Relaxed structures: amorphous N49Si46B5 at 2.811 g/cm³

A learned potential made each cell by melting and quenching, and DFT then relaxed it at 0 K.

A cell of the glass, at a fixed density (5 B, 49 N and 46 Si atoms), relaxed in r2SCAN+rVV10:
100
Lattice="10.6282 0 0 0 10.6282 0 0 0 10.6282" pbc="T T T"
N 0.61 0.048 0.211
N 7.715 8.207 0.151
B 8.617 9.345 0.242
N 5.504 9.763 0.32
N 4.953 4.417 0.358
N 2.498 5.992 0.365
N 4.943 7.336 0.449
N 1.275 3.108 0.6
Si 5.613 0.787 0.739
N 7.24 1.406 0.74
N 2.732 8.977 0.695
Si 1.732 7.514 0.789
Si 10.243 2.974 0.897
Si 4.156 5.819 0.935
Si 6.258 8.353 1.051
Si 2.096 10.531 1.129
Si 2.655 2.243 1.307
N 7.487 5.036 1.255
N 8.807 10.093 1.488
Si 9.003 5.754 1.649
Si 10.37 0.093 1.705
B 8.115 0.8 1.753
N 10.116 4.487 1.797
N 9.68 1.718 2.028
N 5.014 0.579 2.447
N 1.426 7.429 2.542
N 3.838 5.55 2.637
N 1.105 10.187 2.622
Si 7.235 4.135 2.76
N 6.313 8.629 2.774
N 5.723 3.309 2.928
Si 0.689 4.373 3.142
N 7.529 1.064 3.318
Si 2.26 6.059 3.27
Si 4.943 9.631 3.282
N 3.543 8.704 3.431
Si 5.814 1.692 3.489
Si 8.792 2.394 3.469
Si 4.209 4.053 3.458
Si 1.83 8.886 3.487
Si 2.242 2.669 3.588
Si 8.839 6.602 3.824
N 7.546 5.336 3.949
Si 7.482 8.47 4.114
Si 8.11 0.012 4.779
Si 10.157 4.84 5.037
N 2.747 6.265 4.969
N 5.078 1.745 5.07
N 4.675 4.541 5.092
N 5.015 9.693 5.061
Si 3.716 8.519 5.244
N 1.892 8.879 5.249
B 4.185 5.855 5.288
Si 9.857 1.498 5.444
Si 1.548 1.365 5.506
Si 7.956 4.666 5.546
N 4.915 7.048 5.812
Si 5.397 3.235 5.928
N 7.114 3.227 5.897
Si 5.424 0.341 6.065
N 7.156 0.453 6.17
N 0.756 4.666 6.222
Si 6.688 7.439 6.188
Si 1.828 5.923 6.451
N 7.464 5.963 6.528
Si 7.88 1.947 6.88
Si 1.649 8.665 6.938
Si 1.231 3.11 7.003
N 3.448 8.456 7.167
N 0.949 7.163 7.32
N 4.786 3.096 7.536
N 3.188 5.566 7.48
Si 4.253 6.9 7.552
N 4.656 0.331 7.669
N 8.816 4.087 7.823
Si 3.27 3.847 7.926
N 6.745 7.991 7.985
Si 8.092 5.554 8.086
N 1.578 9.788 8.278
Si 3.501 9.79 8.325
Si 5.344 1.741 8.523
N 7.104 1.801 8.472
B 5.99 6.84 8.589
N 9.14 6.808 8.639
Si 10.183 3.618 8.678
Si 0.196 6.664 8.87
Si 8.175 8.145 9.062
N 6.709 5.723 9.168
N 0.502 5.021 9.324
N 9.228 9.491 9.495
N 3.106 3.658 9.578
Si 0.372 9.538 9.591
Si 7.655 2.491 9.987
N 9.397 2.795 10.065
N 0.639 7.823 10.109
N 4.871 1.839 10.179
Si 1.822 4.506 10.301
Si 6.565 4.534 10.447
Si 4.171 8.842 10.436
B 4.096 3.146 10.62

A cell of the glass, at a fixed density (5 B, 49 N and 46 Si atoms), relaxed in r2SCAN+rVV10:
100
Lattice="10.6282 0 0 0 10.6282 0 0 0 10.6282" pbc="T T T"
Si 9.202 0.006 0.114
Si 1.237 4.972 0.256
Si 6.034 6.447 0.539
N 5.719 4.623 0.573
N 4.748 0.653 0.713
N 1.919 1.5 0.681
N 2.929 5.304 0.722
N 7.593 0.104 0.797
N 8.47 3.677 0.828
Si 3.062 6.996 0.876
Si 4.042 4.091 0.986
Si 10.459 8.929 1.24
N 4.752 7.356 1.3
Si 7.197 4.456 1.664
N 7.342 6.191 1.653
Si 9.993 3.602 1.823
N 0.287 5.074 1.763
N 1.389 9.591 1.879
Si 1.603 0.631 2.176
Si 4.78 0.157 2.344
N 1.985 7.297 2.297
N 9.822 7.672 2.345
N 7.086 8.671 2.531
Si 7.555 10.357 2.498
N 4.121 3.622 2.637
Si 5.307 8.481 2.558
Si 0.465 6.463 2.686
Si 8.133 7.307 2.727
B 1.887 8.659 2.871
N 6.218 0.663 3.207
N 3.231 0.795 3.168
N 0.335 1.02 3.317
N 6.855 3.877 3.294
Si 9.718 10.394 3.525
N 9.535 3.353 3.576
Si 3.272 2.558 3.709
Si 5.257 4.04 3.974
N 1.772 3.087 4.349
N 2.089 9.096 4.268
Si 0.156 2.435 4.373
N 0.365 6.188 4.39
N 8.161 6.639 4.355
Si 8.067 3.428 4.494
Si 3.316 10.242 4.701
Si 4.848 8.448 4.849
N 4.475 2.801 4.911
Si 6.483 0.765 4.972
N 5.397 5.482 4.987
B 1.58 6.343 5.169
N 7.718 1.94 5.342
N 2.641 5.409 5.326
Si 9.668 6.84 5.348
B 2.202 3.97 5.498
Si 7.034 5.938 5.475
Si 9.882 9.124 5.596
Si 4.049 6.354 5.763
Si 1.541 8.293 5.79
Si 6.894 9.284 5.778
N 7.887 4.498 5.907
N 3.272 0.597 6.116
N 10.245 2.225 6.053
Si 4.694 1.738 6.347
Si 8.685 1.87 6.82
N 1.988 3.449 6.789
N 6.823 6.68 7.047
N 2.409 8.833 7.237
Si 0.854 2.218 7.293
N 4.096 6.596 7.541
Si 2.52 10.547 7.543
N 0.952 0.532 7.626
N 8.591 0.385 7.671
Si 7.811 4.422 7.669
Si 10.379 5.99 7.712
Si 10.161 10.146 7.742
Si 7.334 9.813 7.995
Si 5.587 6.053 8.128
N 8.51 2.98 8.184
Si 1.601 4.403 8.293
N 6.092 4.4 8.318
Si 3.492 8.056 8.404
N 8.782 5.671 8.485
Si 7.752 7.038 8.537
N 8.33 8.585 8.762
N 0.831 2.906 8.859
B 4.59 9.849 8.861
N 3.48 0.22 8.998
N 5.986 10.229 9.075
B 9.646 9.078 9.393
N 6.283 6.831 9.526
Si 0.903 6.997 9.629
Si 5.625 3.46 9.686
N 2.62 7.587 9.873
N 6.72 2.205 10
Si 8.407 2.644 9.963
N 4.038 2.981 10.226
N 9.707 1.569 10.335
N 10.506 8.224 10.29
Si 3.436 1.334 10.388
Si 6.261 0.623 10.47
Si 0.604 2.58 10.578

A cell of the glass, at a fixed density (5 B, 49 N and 46 Si atoms), relaxed in r2SCAN+rVV10:
100
Lattice="10.6282 0 0 0 10.6282 0 0 0 10.6282" pbc="T T T"
Si 3.766 3.779 0.069
B 1.54 3.179 0.613
N 3.778 5.497 0.585
Si 4.875 8.225 0.649
N 6.582 8.779 0.696
Si 9.139 2.816 0.837
N 1.33 7.028 0.808
N 9.027 7.51 0.909
N 0.588 0.144 1.014
Si 9.472 0.538 1.01
N 0.228 3.267 1.107
Si 2.804 6.558 1.641
Si 10.457 6.949 1.745
Si 7.558 7.839 1.761
Si 3.143 2.804 2.021
N 3.832 7.946 2.015
Si 1.664 0.927 2.138
N 9.821 5.416 2.256
N 6.884 6.336 2.315
B 8.1 3.173 2.609
Si 0.02 3.963 2.698
Si 8.194 5.15 2.732
N 2.871 10.521 2.938
N 2.244 5.971 3.146
Si 8.38 10.591 3.076
Si 6.739 1.699 3.195
N 10.564 7.775 3.239
N 9.42 2.999 3.449
N 7.851 8.789 3.386
Si 3.546 8.935 3.357
Si 4.463 0.8 3.484
Si 2.118 4.28 3.491
N 0.951 1.32 3.684
N 5.046 9.764 3.716
Si 6.34 6.139 3.979
Si 1.31 7.088 4.293
Si 9.173 7.754 4.286
Si 10.169 1.872 4.464
N 8.085 6.133 4.476
Si 6.327 9.011 4.491
Si 2.099 0.388 4.62
N 9.1 0.476 4.633
N 5.555 4.716 4.597
N 2.555 8.273 4.569
N 5.667 7.448 4.814
N 3.6 1.23 4.934
N 6.746 1.825 4.981
N 2.549 3.975 5.12
Si 6.353 3.382 5.558
Si 4.098 4.533 5.644
Si 7.798 0.689 5.783
N 10.587 2.779 5.949
N 6.887 9.818 5.926
Si 1.882 9.186 6.051
N 7.867 3.917 6.188
Si 8.115 5.627 6.183
Si 10.399 7.742 6.235
Si 1.518 3.48 6.413
Si 5.204 6.973 6.426
Si 3.945 1.787 6.509
N 4.882 3.236 6.451
N 3.778 5.927 6.615
N 9.635 6.099 6.754
Si 9.131 2.973 6.918
N 6.643 6.157 7.013
N 8.492 1.38 7.253
N 2.424 2.238 7.271
N 4.825 8.393 7.288
Si 5.753 9.836 7.267
N 4.822 0.644 7.379
N 1.432 4.931 7.423
B 2.542 5.931 7.522
Si 10.442 5.253 8.013
Si 9.767 8.876 8.191
N 9.52 3.807 8.352
Si 9.357 0.49 8.525
Si 6.339 5.525 8.614
N 2.485 6.967 8.583
Si 4.022 7.835 8.719
N 6.51 10.223 8.767
Si 1.871 1.858 8.858
Si 5.389 0.942 9.026
N 0.285 1.098 8.994
N 8.341 8.193 9.014
N 5.1 6.509 9.218
Si 5.876 3.265 9.377
N 10.421 6.283 9.379
N 0.516 8.886 9.395
N 2.557 0.42 9.635
Si 8.261 3.84 9.646
N 7.758 5.529 9.671
Si 1.15 7.307 9.708
B 3.834 10.501 9.788
N 2.192 3.184 9.944
Si 8.852 6.839 9.902
Si 7.483 9.419 9.885
N 4.034 9.046 9.973
Si 0.993 10.414 9.971
N 8.663 0.041 10.181
B 4.672 6.415 10.592

A cell of the glass, at a fixed density (5 B, 49 N and 46 Si atoms), relaxed in r2SCAN+rVV10:
100
Lattice="10.6282 0 0 0 10.6282 0 0 0 10.6282" pbc="T T T"
N 1.071 8.969 0.114
Si 6.356 9.32 0.555
N 1.088 0.876 0.711
N 6.888 2.617 0.673
N 0.705 3.816 0.819
N 5.347 7.813 0.808
Si 3.6 8.214 0.797
Si 8.511 3.178 1.021
N 5.493 0.111 1.169
N 0.269 6.555 1.203
Si 1.494 5.258 1.386
Si 0.601 2.276 1.548
Si 0.67 9.999 1.485
N 9.555 2.038 1.761
N 7.367 8.735 1.807
Si 6.2 1.575 1.871
Si 6.828 5.307 1.936
N 8.419 4.5 2.122
Si 4.081 10.128 2.094
N 9.645 10.164 2.135
B 8.96 0.836 2.186
Si 6.266 7.497 2.385
Si 4.91 4.285 2.511
N 7.591 1.081 2.755
N 1.584 2.181 2.926
N 5.125 2.519 2.905
Si 10.476 6.776 2.889
Si 8.545 9.073 2.977
N 1.578 9.793 3.069
Si 2.531 0.73 3.246
Si 2.984 5.432 3.208
N 3.191 7.27 3.29
Si 9.748 4.646 3.416
N 8.932 7.441 3.482
Si 4.59 8.401 3.739
Si 1.672 8.121 3.787
Si 1.05 3.274 4.195
Si 7.537 0.886 4.442
N 7.99 9.824 4.43
Si 4.764 2.158 4.572
N 2.262 4.506 4.6
N 3.28 1.27 4.762
N 8.947 4.999 4.921
Si 8.292 6.621 4.979
N 5.931 0.984 5.056
N 8.564 2.051 5.368
N 6.596 6.32 5.417
N 5.012 8.823 5.443
N 0.787 2.146 5.493
N 4.73 3.659 5.503
Si 8.178 3.708 5.832
Si 6.129 4.63 5.894
Si 3.398 4.713 5.902
N 3.876 6.421 5.879
Si 2.334 7.293 6.033
Si 8.548 9.381 5.983
Si 2.186 1.279 6.072
N 8.997 7.714 6.13
N 9.908 10.398 6.111
Si 9.993 1.469 6.165
Si 5.636 10.302 6.165
Si 5.387 7.292 6.293
N 1.773 10.33 6.531
N 1.032 6.213 6.687
B 0.43 9.848 6.701
N 7.207 9.954 6.897
Si 10.311 7.22 7.191
N 2.611 2.013 7.541
N 8.462 3.889 7.538
N 3.045 4.657 7.599
N 5.834 4.947 7.617
N 0.446 8.709 7.565
Si 2.204 8.949 7.571
N 5.061 0.287 7.739
N 10.232 1.799 7.87
Si 1.562 5.374 8.137
Si 6.733 0.013 8.394
Si 3.909 1.358 8.503
Si 1.172 2.346 8.526
Si 7.343 4.827 8.515
Si 8.871 2.553 8.569
Si 4.441 4.427 8.558
Si 6.537 7.588 8.704
N 7.437 1.545 8.842
N 8.005 6.484 8.78
N 0.813 4.028 8.898
B 9.395 6.831 8.905
N 4.781 2.764 9.115
N 1.664 6.621 9.366
N 6.776 9.281 9.504
Si 6.446 2.801 9.634
N 2.976 0.503 9.741
Si 2.631 9.403 9.788
N 4.319 5.509 9.903
B 1.771 1.19 10.111
N 9.301 3.369 10.081
B 0.031 3.86 10.13
Si 0.313 7.396 10.286
Si 5.793 6.291 10.469
Si 2.886 6.198 10.558

A cell of the glass, at a fixed density (5 B, 49 N and 46 Si atoms), relaxed in r2SCAN+rVV10:
100
Lattice="10.6282 0 0 0 10.6282 0 0 0 10.6282" pbc="T T T"
N 8.594 9.491 0.108
Si 8.499 2.329 0.16
Si 6.884 9.559 0.27
N 4.649 5.891 0.616
N 0.788 10.237 0.661
Si 7.201 4.096 0.849
N 6.384 7.993 0.781
Si 1.039 6.822 1.027
Si 9.676 10.324 1.149
N 3.759 10.031 1.191
N 9.265 1.325 1.3
N 10.074 7.582 1.327
Si 2.083 9.594 1.639
N 6.313 10.302 1.819
Si 0.903 4.564 1.864
B 4.953 9.619 1.987
N 1.919 7.954 2.097
Si 4.249 5.338 2.174
Si 9.272 4.441 2.277
B 6.395 7.93 2.26
Si 9.158 2.179 2.804
Si 9.302 7.893 2.834
Si 6.106 4.347 2.9
N 5.11 8.416 2.85
N 9.15 9.788 2.881
N 7.595 7.496 2.973
Si 2.798 4.067 3.179
Si 7.341 10.589 3.225
N 7.642 1.616 3.466
N 10.397 1.478 3.75
N 1.392 9.915 3.734
N 8.869 5.27 3.763
Si 1.478 8.069 3.795
Si 7.313 5.994 3.86
Si 10.317 10.455 4.094
N 10.453 7.657 4.199
Si 6.686 2.704 4.423
Si 4.355 8.439 4.379
N 3.993 10.174 4.646
B 0.509 2.276 4.699
N 2.833 7.646 4.716
N 6.845 10.084 4.843
Si 2.379 0.135 5.01
N 1.825 1.786 5.129
Si 9.173 4.4 5.187
N 5.448 1.827 5.294
N 10.6 3.474 5.258
Si 3.621 4.588 5.418
Si 5.353 0.127 5.546
N 7.674 3.504 5.642
N 5.173 7.569 5.65
N 9.752 10.179 5.728
Si 6.794 6.888 5.933
Si 9.864 7.271 5.931
N 8.233 7.945 5.967
Si 8.063 9.635 6.038
N 9.826 5.61 6.227
Si 3.583 6.882 6.154
Si 2.219 2.957 6.409
Si 4.838 2.844 6.579
N 1.951 10.156 6.57
B 7.504 2.803 6.942
Si 0.427 4.392 6.874
Si 0.279 9.823 7.029
N 0.246 8.076 7.144
N 4.959 10.124 7.182
N 3.448 2.225 7.417
N 8.705 2.233 7.515
N 6.21 2.723 7.646
N 3.027 7.792 7.572
Si 3.241 9.534 7.588
N 7.511 10.24 7.603
N 1.43 5.571 7.72
Si 6.986 5.994 8.103
Si 1.436 7.216 8.148
B 6.082 10.034 8.136
Si 9.43 3.628 8.314
Si 8.614 0.754 8.398
N 10.416 0.097 8.49
N 8.207 4.879 8.603
N 5.463 6.016 8.943
Si 3.213 2.405 9.119
N 2.74 10.104 9.184
Si 6.093 2.244 9.348
Si 1.769 5.038 9.333
N 3.269 4.117 9.442
Si 1.18 0.281 9.644
N 5.752 9.819 9.566
N 7.557 1.346 9.726
N 4.549 1.517 9.748
N 1.717 1.917 9.843
N 9.795 3.003 9.883
Si 4.719 4.787 9.918
N 1.541 6.705 9.951
Si 8.333 5.86 10.125
Si 4.189 10.519 10.119
Si 9.494 7.937 10.236
N 5.918 3.631 10.314
Si 0.766 3.312 10.422
Si 6.099 6.613 10.487

A cell of the glass, at a fixed density (5 B, 49 N and 46 Si atoms), relaxed in r2SCAN+rVV10:
100
Lattice="10.6282 0 0 0 10.6282 0 0 0 10.6282" pbc="T T T"
Si 0.361 5.963 0.016
N 6.626 6.634 0.545
N 9.892 7.221 0.486
B 0.746 10.006 0.524
N 6.769 2.149 0.636
Si 6.004 8.31 0.708
N 6.886 9.837 0.719
Si 10.489 1.114 0.801
Si 5.861 0.684 0.935
N 9.121 3.637 1.194
N 0.899 5.019 1.387
N 8.954 0.909 1.548
Si 10.33 8.547 1.518
N 3.312 6.636 1.592
Si 8.384 9.926 1.718
Si 8.062 2.375 1.783
N 0.696 2.168 1.943
Si 2.406 2.161 1.931
Si 6.958 5.682 2.029
Si 10.579 3.751 2.106
Si 2.334 5.335 2.309
N 5.493 8.291 2.394
N 2.954 3.724 2.534
N 5.355 0.753 2.718
B 1.5 9.319 2.716
N 2.976 9.303 2.666
Si 3.902 7.797 2.753
N 0.65 8.051 2.859
Si 3.835 0.021 3.415
N 2.868 1.404 3.42
N 7.491 6.736 3.386
N 7.87 9.596 3.369
N 7.615 2.505 3.453
Si 6.766 8.315 3.606
N 10.295 3.92 3.789
Si 0.515 0.094 3.851
Si 6.112 1.803 4.005
N 1.848 5.688 3.997
Si 3.324 2.952 4.063
N 3.829 7.144 4.378
Si 8.689 3.544 4.511
Si 10.588 7.72 4.464
N 4.976 3.105 4.55
Si 9.146 9.698 4.572
B 2.423 6.829 4.656
Si 0.934 4.451 4.881
Si 7.866 5.771 4.882
N 3.863 10.125 5.12
N 6.103 8.527 5.22
N 2.225 3.293 5.358
N 1.574 7.842 5.4
N 1.128 0.095 5.461
N 6.272 0.862 5.498
N 6.149 5.741 5.502
Si 5.114 7.148 5.585
Si 5.399 4.255 5.808
Si 2.357 9.539 5.787
B 9.748 6.296 5.896
Si 5.421 10.028 5.875
N 0.145 5.115 6.248
Si 9.234 2.649 6.613
Si 0.012 0.66 6.734
Si 7.488 1.215 6.772
N 3.955 4.657 6.837
Si 8.699 9.938 6.861
Si 2.931 3.231 6.974
N 9.926 7.251 7.072
N 4.459 7.345 7.185
Si 1.051 7.683 7.314
N 2.275 9.034 7.393
N 4.195 2.197 7.713
N 5.304 9.953 7.678
Si 5.666 3.274 7.796
Si 0.631 4.842 7.92
Si 3.657 5.992 7.885
Si 8.505 7.947 8.024
N 1.064 0.631 8.123
N 1.636 3.423 8.079
N 1.871 6.225 8.083
N 6.588 1.782 8.364
Si 5.35 8.316 8.389
Si 5.049 0.858 8.536
N 6.853 7.318 8.506
Si 1.645 9.776 8.79
N 0.793 8.234 9.045
Si 1.337 2.031 9.089
N 6.373 4.242 9.109
N 10.266 4.897 9.39
N 4.359 5.882 9.462
B 1.696 7.004 9.548
Si 6.15 5.947 9.587
Si 7.245 2.844 9.719
Si 9.878 8.484 9.85
N 10.528 2.168 10.014
Si 9.448 3.483 10.04
N 4.755 8.347 10.111
N 4.648 0.782 10.241
N 2.106 10.115 10.413
Si 3.496 7.074 10.452
Si 2.935 1.043 10.563
